Relaxed structures: amorphous Si19Te50S31

A learned potential made each cell by melting and quenching, and DFT then relaxed it at 0 K.

A cell of the glass, with its volume free (31 S, 19 Si and 50 Te atoms), relaxed in r2SCAN+rVV10:
100
Lattice="15.0115 0 0 0 15.0115 0 0 0 15.0115" pbc="T T T"
Te 8.419 10.273 0.298
S 1.619 11.726 0.264
Si 10.271 3.505 0.516
S 3.257 6.299 0.686
S 13.77 6.307 0.693
Si 9.622 12.456 0.824
S 8.297 3.304 1.328
Si 11.837 5.652 1.29
S 13.694 9.698 1.764
Te 2.695 0.532 1.897
S 8.33 13.765 1.92
S 11.785 3.651 2
S 11.228 12.347 2.216
Te 0.787 3.482 2.255
Si 13.418 7.673 2.286
Te 4.329 13.398 2.398
Te 5.423 8.41 2.548
S 14.591 13.352 2.586
Te 7.565 6.758 2.849
S 11.415 7.12 2.777
Te 6.683 10.792 3.072
Si 9.981 13.726 3.287
S 1.7 10.576 3.45
Si 0.835 14.847 3.465
S 10.579 0.739 3.638
Si 14.803 9.651 3.608
Te 6.063 1.98 3.79
Te 14.438 1.87 3.987
S 14.739 7.562 3.982
Te 2.685 4.449 4.065
Si 0.446 12.193 4.146
Te 5.726 14.061 4.774
S 13.958 10.968 5.066
Te 3.475 2.108 5.18
S 1.46 13.719 5.21
S 9.834 13.09 5.322
Te 11.035 3.812 5.412
Te 5.206 11.213 5.436
Te 8.023 6.792 5.546
Si 10.451 0.105 5.693
Te 6.737 3.736 5.807
Te 9.111 9.349 5.977
Si 8.998 3.079 6.701
Te 2.602 8.653 6.707
Te 12.676 0.44 6.818
Te 0.45 4.77 6.79
S 8.857 0.932 6.88
Te 11.693 5.874 7.138
Te 7.151 10.518 7.402
Te 1.253 2.081 7.525
Te 2.919 6.026 7.741
Te 5.369 14.696 8.117
Te 3.695 12.547 8.504
Te 3.742 3.06 8.58
Te 14.74 12.087 8.594
Te 9.083 4.655 8.708
Te 5.786 7.012 8.734
Te 12.829 9.193 8.684
Te 12.342 13.423 8.694
Te 13.577 4.685 8.988
Te 2.062 9.596 9.229
Te 1.568 14.163 9.316
Te 14.944 7.76 9.577
Te 6.41 4.51 9.787
Te 8.72 13.545 10.518
Te 8.544 9.518 10.64
Te 5.861 0.421 10.738
S 14.301 0.74 10.931
Te 10.403 1.111 10.882
S 0.481 4.087 10.931
Te 5.966 8.631 10.991
Te 3.549 2.082 11.115
Te 12.057 10.373 11.126
Te 9.638 7.069 11.303
Te 11.854 3.671 11.484
Si 14.181 2.743 11.773
S 1.367 11.267 12.092
Te 3.386 5.894 12.192
Te 11.855 8.133 12.616
S 8.276 3.554 12.814
Si 14.978 0.279 12.891
Si 9.236 1.645 13.035
Si 8.495 13.454 12.962
S 1.993 14.611 13.116
Si 0.985 12.798 13.547
S 14.002 13.533 13.636
S 7.7 0.315 13.693
S 14.644 2.153 13.819
Si 1.944 10.194 13.835
Te 6.72 11.822 13.778
S 3.906 9.375 13.943
S 10.37 13.099 13.942
Si 2.794 7.53 13.991
S 0.838 8.369 14.021
Si 4.556 5.25 14.326
S 6.598 5.937 14.445
S 10.825 1.766 14.481
Si 7.172 3.876 14.616
S 10.456 5.485 14.696
Te 4.905 2.823 14.818

A cell of the glass, with its volume free (31 S, 19 Si and 50 Te atoms), relaxed in r2SCAN+rVV10:
100
Lattice="14.7996 0 0 0 14.7996 0 0 0 14.7996" pbc="T T T"
Te 8.624 13.568 0.081
Te 3.129 7.216 0.238
Si 9.768 8.597 0.238
Te 0.272 9.024 0.327
Te 11.333 14.171 0.334
S 13.984 2.131 0.655
Te 5.788 6.353 0.744
Te 1.917 4.702 0.817
Te 14.117 12.633 1.02
S 9.599 6.728 1.234
S 11.018 9.612 1.634
S 12.151 4.578 1.657
Te 2.21 0.652 1.869
Te 4.221 12.963 1.925
Te 4.994 3.991 2.107
Te 7.704 3.253 2.237
Te 5.399 10.446 2.24
Si 13.417 3.081 2.488
Te 8.185 14.523 2.599
Si 10.381 7.932 2.824
Te 14.562 9.697 3.053
Te 0.036 13.664 3.444
S 0.235 3.734 3.733
Te 3.407 7.649 3.764
S 12.438 1.835 3.916
Te 3.772 1.551 4.028
S 11.863 7.074 4.07
Te 0.734 7.306 4.14
Te 8.861 12.309 4.169
S 8.877 8.342 4.264
Te 8.675 4.637 4.446
Te 1.623 11.43 4.427
Te 4.738 13.575 4.6
Si 14.026 2.529 5.181
Te 5.749 10.785 5.281
S 7.655 1.009 5.503
Te 10.924 13.527 5.505
Si 10.436 7.666 5.622
S 0.469 1.019 6.05
Te 3.51 9.338 6.01
Si 8.44 2.881 6.23
S 10.987 9.627 6.335
Si 9.312 0.272 6.677
Te 4.587 3.305 6.765
S 13.444 3.531 6.956
S 10.011 6.195 6.962
S 10.243 2.154 7.134
S 13.832 10.869 7.107
Te 2.198 12.572 7.691
Si 14.417 1.819 7.849
Te 7.177 7.086 7.921
Si 12.375 9.551 7.93
Te 5.795 13.701 7.958
Te 6.954 3.708 8.145
Te 7.868 9.865 8.125
S 13.091 7.568 8.242
S 13.091 0.245 8.516
Te 3.576 1.334 8.541
Te 4.465 7.146 8.555
Si 0.495 11.017 8.636
Te 8.428 13.971 8.78
S 1.457 9.157 9.055
Te 1.263 2.528 9.607
Si 14.683 7.84 9.649
S 11.372 10.39 9.642
S 0.663 5.893 9.819
S 12.336 2.957 10.212
Si 5.086 12.942 10.287
Si 7.054 10.135 10.445
S 14.515 11.949 10.405
Si 12.606 0.872 10.512
Te 2.667 13.603 10.502
S 5.03 10.842 10.613
Te 9.801 5.173 10.829
Te 4.595 5.595 10.905
Si 12.944 10.691 11.058
S 10.908 14.515 11.162
Te 5.563 1.925 11.421
S 7.078 8.302 11.555
S 8.437 11.264 11.674
Te 2.13 6.376 11.812
Te 13.763 8.461 11.922
Si 11.618 3.911 12.012
Te 6.531 14.124 11.977
Te 14.238 0.282 12.316
Si 8.444 9.414 12.739
Si 12.146 13.749 12.746
S 12.151 11.595 12.844
Te 7.937 5.251 12.901
S 10.338 8.451 12.996
S 13.256 4.854 13.068
Te 2.939 3.485 13.296
Te 7.42 2.652 13.454
Te 2.8 14.096 13.453
S 10.972 2.644 13.608
Te 4.432 10.03 14.321
Te 1.876 11.378 14.516
Si 12.61 3.562 14.634
Te 4.258 1.452 14.773
S 7.903 9.601 14.778

A cell of the glass, with its volume free (31 S, 19 Si and 50 Te atoms), relaxed in r2SCAN+rVV10:
100
Lattice="14.8481 0 0 0 14.8481 0 0 0 14.8481" pbc="T T T"
S 4.931 7.852 0.222
Si 5.168 0.139 0.314
S 10.74 10.643 0.262
S 11.11 14.283 0.416
Si 12.267 4.918 0.499
Si 6.939 8.39 0.661
Te 14.726 5.358 1.026
S 11.74 2.909 1.059
S 5.041 13.004 1.134
Si 5.557 6.029 1.185
Te 0.77 2.712 1.292
Te 1.685 9.165 1.415
S 7.3 10.244 1.641
S 10.935 5.952 1.837
S 7.427 6.758 1.94
Te 0.856 12.891 1.917
S 5.248 1.223 2.145
S 8.434 3.316 2.264
Si 10.458 3.954 2.419
Te 13.99 8.994 2.396
Te 13.368 11.799 2.637
Te 3.942 5.077 2.824
Si 5.226 14.086 2.955
Te 10.725 9.037 3.544
Si 2.384 9.101 3.809
Te 1.256 2.4 3.921
S 4.512 8.782 3.958
Te 9.398 11.384 3.999
S 6.952 13.563 4.103
Si 8.595 3.427 4.403
S 10.716 3.703 4.523
S 3.77 13.765 4.474
Te 13.752 1.029 4.602
Si 3.787 6.877 4.576
S 1.688 7.281 4.716
S 1.663 10.793 4.876
Te 11 13.373 5.044
S 7.593 5.175 5.142
S 8.156 1.552 5.303
S 4.906 2.814 5.256
Si 5.519 13.424 5.686
Te 10.754 7.743 5.978
Si 5.931 4.411 6.264
Si 6.354 1.813 6.444
Te 13.474 7.906 6.388
Si 14.652 0.291 6.82
S 1.953 0.367 6.872
Te 4.521 6.339 6.932
Te 14.168 5.347 7.042
Te 5.766 11.274 6.968
Te 1.993 9.807 7.102
Te 13.58 12.884 7.251
S 5.733 14.844 7.305
Te 9.417 13.655 7.356
Te 10.659 2.04 7.947
S 6.636 3.3 7.956
Te 7.84 7.786 8.347
Te 10.332 10.985 8.288
Te 3.427 11.796 8.365
S 14.301 1.641 8.472
Si 1.569 1.477 8.646
S 2.681 3.28 8.846
Te 10.68 4.469 9.15
Te 14.417 9.761 9.422
Te 13.291 5.31 9.633
Te 14.758 12.546 9.797
Te 10.975 0.059 9.884
Te 1.633 7.563 9.917
Te 10.048 8.393 9.91
Te 5.898 8.735 10.021
S 2.16 0.505 10.447
Te 8.087 14 10.393
Te 8.902 11.192 10.616
Si 3.064 2.42 10.784
Te 7.652 5.062 11.017
Te 5.178 6.233 11.103
Te 5.316 13.172 11.092
S 5.167 2.199 11.154
Te 13.077 9.671 11.949
Te 11.061 1.82 12.164
Te 14.222 2.82 12.204
Si 5.146 0.452 12.411
Te 1.948 12.188 12.384
S 11.54 12.847 12.411
Te 2.184 7.971 12.541
Te 2 3.759 12.619
Te 3.859 10.182 12.583
Te 11.577 5.624 13.002
Te 13.869 7.339 13.162
Te 14.572 0.201 13.264
Si 12.088 14.697 13.373
Te 8.21 5.025 13.714
S 3.535 0.494 13.849
S 6.767 0.583 13.822
S 8.122 8.732 13.753
S 8.304 12.418 13.946
Si 10.422 12.562 14.207
Te 0.017 11.807 14.29
Te 5.719 4.055 14.504
Si 8.617 10.506 14.819

A cell of the glass, with its volume free (31 S, 19 Si and 50 Te atoms), relaxed in r2SCAN+rVV10:
100
Lattice="14.8036 0 0 0 14.8036 0 0 0 14.8036" pbc="T T T"
Si 2.266 2.707 0.17
Te 8.37 3.735 0.31
S 3.742 4.214 0.445
Te 8.812 0.969 0.467
Si 2.167 14.764 0.503
Si 1.884 12.031 0.626
Te 5.992 6.797 0.864
Te 5.04 9.37 0.931
Te 10.852 10.142 0.905
Te 12.985 1.652 1.097
Te 13.142 7.056 1.179
S 3.489 13.283 1.281
Te 7.383 10.565 1.816
S 1.738 1.548 1.876
S 1.303 10.499 1.986
Te 10.665 7.552 2.273
Te 10.745 1.209 2.661
Te 13.987 5.019 2.846
Te 7.701 14.032 2.95
S 14.602 13.411 3.16
Te 5.328 2.769 3.291
Te 7.178 6.565 3.37
S 3.358 6.866 3.51
Si 0.253 11.4 3.609
S 13.317 10.156 3.735
Te 6.128 11.894 3.95
Te 13.189 1.666 4.431
Te 10.333 4.396 4.543
Te 7.277 1.335 4.636
S 1.959 3.786 4.791
Si 5.101 7.064 4.75
Si 13.526 14.067 4.884
Si 3.639 2.466 5.119
S 11.657 13.037 5.06
S 2.729 0.523 5.189
Te 12.837 5.656 5.221
Si 2.676 5.75 5.22
Te 10.045 9.82 5.241
S 1.538 11.192 5.303
Si 12.248 11.007 5.394
Te 0.78 7.304 5.905
Te 5.813 9.187 5.927
Te 9.103 6.33 6.137
S 4.481 5.745 6.355
S 14.649 13.968 6.699
Si 0.299 11.907 6.893
Si 3.466 0.332 7.184
Te 10.508 1.339 7.178
S 13.347 10.702 7.227
Te 4.701 2.487 7.403
S 4.385 13.192 7.361
Te 8.982 10.907 7.581
Te 14.528 2.779 7.675
Te 8.055 4.588 8.035
Te 4.005 9.265 8.001
Te 0.427 6.854 8.628
Te 1.634 4.392 8.733
Te 11.263 7.505 8.72
S 1.42 11.54 8.689
Te 10.503 3.574 8.764
S 2.141 0.203 8.865
Te 8.671 8.448 8.876
Si 2.948 13.05 8.931
Te 10.089 14.365 9.229
S 6.097 0.357 9.765
Te 5.089 7.467 9.798
Te 12.754 14.213 9.996
Te 13.471 2.022 10.176
Te 7.28 11.475 10.552
S 3.737 12.556 10.849
Si 5.735 13.391 10.936
Te 11.156 11.012 11.017
Te 12.115 7.93 11.348
S 1.399 8.802 11.423
Te 8.391 5.809 11.623
Si 6.598 1.194 11.667
S 8.599 1.923 11.689
Te 13.429 5.543 11.727
S 14.683 11.993 11.668
S 2.88 5.667 12.033
S 5.634 3.001 12.278
Te 5.131 8.712 12.328
Te 9.305 12.563 12.421
Si 7.678 3.619 12.629
Si 2.816 7.72 12.644
Si 0.753 10.363 12.726
Si 12.92 11.48 12.801
S 6.127 14.276 12.866
Te 11.821 1.613 13.383
S 2.81 1.126 13.649
Te 11.96 4.395 13.811
S 2.547 10.867 13.769
Te 8.857 9.419 13.875
S 13.856 9.872 13.916
Si 2.346 5.34 14.066
Te 9.544 6.609 14.122
S 0.705 3.976 14.236
Te 11.686 12.973 14.382
S 2.09 7.375 14.665
S 0.512 13.522 14.797

A cell of the glass, with its volume free (31 S, 19 Si and 50 Te atoms), relaxed in r2SCAN+rVV10:
100
Lattice="14.8135 0 0 0 14.8135 0 0 0 14.8135" pbc="T T T"
S 6.161 6.673 0.007
Te 11.312 13.866 0.156
Si 13.45 4.922 0.438
S 14.453 6.81 0.512
Te 12.521 10.611 0.872
S 14.805 3.353 0.957
Te 7.726 13.742 1.004
Si 1.657 6.356 1.107
Te 11.016 8.287 1.084
Te 2.904 8.537 1.142
Te 11.223 1.749 1.207
Te 3.302 14.705 1.223
Te 8.209 11.079 1.354
Te 7.581 2.768 1.942
Te 11.461 4.757 2.012
Te 14.169 13.683 2.353
Si 0.376 3.953 2.98
S 10.15 11.64 2.984
S 1.774 5.561 3.085
Te 2.333 12.768 3.097
Te 5.973 14.53 3.082
S 4.232 2.956 3.164
Te 9.795 1.45 3.539
Te 13.936 11.137 3.489
S 11.222 8.341 3.706
Te 5.078 12.017 3.688
S 1.093 2.167 3.899
Si 6.18 3.476 3.887
Te 13.056 4.564 4.225
Si 10.14 10.013 4.345
S 6.243 5.553 4.498
Si 2.951 2.701 4.835
Te 11.796 14.322 4.753
S 9.637 5.395 5.105
S 8.133 9.56 5.069
Te 3.733 9.156 5.548
Te 0.795 11.735 5.83
Si 7.716 4.866 5.884
Te 7.058 2.434 5.995
S 3.373 1.077 6.16
Te 1.631 7.6 6.209
S 10.922 10.782 6.222
Te 7.889 13.176 6.199
S 2.89 4.268 6.261
Te 14.294 9.409 6.356
Te 13.623 0.825 6.553
Si 8.833 10.852 6.625
Te 10.088 14.547 7.005
S 14.372 5.326 7.073
Si 10.034 5.522 7.188
Si 2.936 2.589 7.647
S 11.186 3.824 7.81
S 5.429 11.523 7.789
S 8.009 5.629 7.871
S 11.352 7.069 7.854
Si 4.131 9.808 7.954
Te 13.856 13.426 8.192
Si 12.586 5.368 8.251
S 8.66 10.154 8.649
Te 0.698 2.14 8.79
S 5.503 8.476 8.937
Si 0.435 4.649 8.97
Te 2.973 14.06 8.96
Si 6.589 10.319 9.115
Te 2.161 10.6 9.358
Te 5.824 0.475 9.454
Te 4.504 3.054 9.558
Te 2.542 5.611 9.746
Te 13.117 10.011 9.912
Te 8.449 1.588 10.045
Te 11.801 13.936 10.05
S 13.508 5.168 10.157
Te 0.552 8.417 10.176
S 6.311 11.251 11.018
S 10.159 4.978 11.133
Te 1.807 13.908 11.42
Te 12.549 1.29 11.603
S 6.627 5.093 11.729
S 7.848 8.171 11.862
Te 13.533 11.858 12.004
S 4.326 7.651 12.328
Si 8.54 4.467 12.436
Te 9.902 10.904 12.444
Te 5.267 14.148 12.385
Te 1.713 1.553 12.489
Si 7.459 10.198 12.511
Si 6.313 6.979 12.704
Te 8.34 1.999 12.766
Te 9.522 13.628 12.765
Te 11.744 8.034 12.941
Si 10.994 5.699 12.966
S 12.654 4.333 13.373
Te 4.575 1.678 13.459
Te 13.787 0.159 13.782
Te 14.699 10.304 13.98
S 6.348 10.391 14.249
S 9.292 5.344 14.252
Si 4.1 7.01 14.357
S 2.833 5.27 14.496
Te 4.2 12.58 14.645

A cell of the glass, with its volume free (31 S, 19 Si and 50 Te atoms), relaxed in r2SCAN+rVV10:
100
Lattice="14.9482 0 0 0 14.9482 0 0 0 14.9482" pbc="T T T"
S 8.385 1.727 0.115
Te 14.037 7.508 0.095
Si 2.551 13.178 0.158
S 0.896 3.299 0.4
S 3.913 4.454 0.668
Te 5.318 8.384 0.666
Te 2.691 9.464 0.661
S 13.506 14.696 0.88
Te 7.656 6.341 0.967
Si 5.246 12.66 1.286
Te 10.622 5.691 1.413
S 6.631 14.321 1.377
Si 2.476 3.367 1.828
Te 12.411 8.764 2.015
Te 1.79 7.352 2.205
S 3.32 13.083 2.157
Te 10.52 12.35 2.283
S 3.416 1.59 2.529
Te 13.194 4.604 2.506
Te 14.53 10.64 2.619
Te 6.527 10.892 2.57
S 9.171 0.862 3.25
Te 4.303 7.169 3.463
Te 9.367 4.46 3.598
Te 9.111 8.334 3.644
S 1.775 4.113 3.707
Si 9.228 13.765 3.922
Te 10.766 10.484 4.337
Si 2.89 2.43 4.405
Si 11.728 4.127 4.444
Te 13.542 12.478 4.38
Te 2.046 10.23 4.717
Te 7.062 12.697 4.674
Si 10.163 1.185 5.115
S 12.085 2.109 5.177
Te 7.077 8.418 5.55
S 1.848 1.07 5.679
S 4.513 2.924 5.701
S 10.383 14.092 5.718
Te 3.288 6.732 6.125
Te 0.676 7.614 6.105
Te 11.94 5.926 6.242
Te 0.734 12.086 6.262
Te 8.404 2.414 6.44
Te 4.118 11.106 6.479
Si 3.484 1.533 6.957
Te 8.147 6.367 7.061
Te 14.419 5.223 7.231
S 4.74 14.875 7.593
Te 10.516 9.884 7.793
Te 4.691 8.843 8.053
S 12.6 13.273 8.087
Te 10.028 3.428 8.413
Te 13.143 9.453 8.761
S 2.889 2.256 8.875
Te 9.042 7.955 9.121
S 9.387 14.523 9.348
Si 4.387 0.859 9.478
Te 2.038 6.252 9.569
Te 1.404 10.195 9.647
Si 13.234 11.841 9.568
Si 11.429 14.001 9.719
Te 5.508 11.14 9.78
Si 10.071 1.488 10.042
Te 12.651 5.485 10.179
Te 4.762 6.213 10.198
S 0.264 12.289 10.205
S 6.099 1.796 10.344
S 12.115 0.969 10.375
Te 8.012 11.14 10.78
S 11.764 12.366 11.058
S 3.909 14.481 11.078
Te 14.348 3.65 11.292
Si 1.51 4.943 11.623
S 9.073 2.318 11.739
Te 7.756 6.585 11.886
Si 5.586 0.518 11.975
Te 5.324 8.09 12.216
Te 11.108 8.68 12.222
S 2.782 3.326 12.284
Te 2.121 9.568 12.268
Te 10.864 5.917 12.397
S 14.096 14.856 12.643
Te 14.262 9.012 12.699
S 7.215 14.26 12.68
S 1.72 6.152 13.385
Te 7.442 10.333 13.418
S 10.656 14.448 13.548
Si 9.872 1.494 13.556
S 5.094 1.466 13.818
Te 7.032 4.753 13.787
Te 4.455 12.092 13.899
Si 12.548 0.417 14.035
Si 2.378 4.29 14.162
Te 11.857 2.794 14.299
Si 0.105 14.25 14.429
Si 6.82 0.397 14.478
Te 9.982 9.657 14.531
S 2.01 0.226 14.607
S 0.715 12.223 14.602
